Relaxed structures from a DFT study of gaseous Si(OEt); name: ethoxosilicon

They can include metastable forms and fragments. An ion may have rearranged or come apart. Learned potentials proposed many of the starting structures.

The neutral form of Si(OEt) (2 C, 5 H, 1 O and 1 Si atoms, doublet), relaxed in ωB97X-D3(BJ):
9
pbc="F F F"
Si -0.712 2.391 -1.26
C -0.319 -0.932 0.34
C 0.541 0.259 -0.031
O -0.241 1.458 0
H 0.288 -1.841 0.367
H -1.117 -1.072 -0.394
H -0.772 -0.785 1.322
H 1.356 0.389 0.686
H 0.975 0.133 -1.03

The cation of Si(OEt) (2 C, 5 H, 1 O and 1 Si atoms, charge +1, singlet), relaxed in ωB97X-D3(BJ):
9
pbc="F F F"
Si -0.949 2.637 -0.763
C -0.335 -0.917 0.348
C 0.617 0.151 -0.127
O -0.135 1.38 -0.445
H 0.248 -1.812 0.575
H -1.061 -1.173 -0.425
H -0.854 -0.611 1.257
H 1.338 0.454 0.631
H 1.131 -0.108 -1.051

The anion of Si(OEt) (2 C, 5 H, 1 O and 1 Si atoms, charge -1, triplet), relaxed in ωB97X-D3(BJ):
9
pbc="F F F"
Si -0.904 2.26 -1.244
C -0.303 -0.925 0.285
C 0.561 0.303 0.018
O -0.178 1.484 0.135
H 0.285 -1.848 0.209
H -1.118 -0.961 -0.443
H -0.741 -0.867 1.286
H 1.393 0.333 0.74
H 1.007 0.221 -0.987
